Relaxed structures from a DFT study of the gas-phase reaction MoOCl4 + Si(OSiH3)3 → MoCl4 + Si(O)(OSiH3)3; second reactant: a molecular model of an E′ centre, surface modeled: silica

They can include metastable forms and fragments. Learned potentials proposed many of the starting structures.

An intermediate (4 Cl, 9 H, 1 Mo, 4 O and 4 Si atoms, doublet), relaxed in ωB97X-D3(BJ):
22
pbc="F F F"
Mo 2.446 0.796 -0.226
Cl 2.488 1.245 -2.424
Cl 3.058 2.964 0.139
Cl 4.209 0.172 1.015
Cl 2.234 -1.44 -0.828
O 0.881 0.851 0.582
Si -0.881 -1.204 -2.368
H 0.181 -0.887 -3.344
H -2.211 -1.137 -3.021
H -0.683 -2.545 -1.77
O -0.877 -0.057 -1.171
Si -0.639 0.113 0.403
O -0.581 -1.263 1.206
Si 0.409 -2.304 2.028
H 1.664 -1.604 2.388
H -0.314 -2.71 3.256
H 0.68 -3.486 1.182
O -1.684 1.14 1.047
Si -2.434 2.538 0.574
H -2.862 3.25 1.798
H -3.608 2.202 -0.265
H -1.477 3.365 -0.202
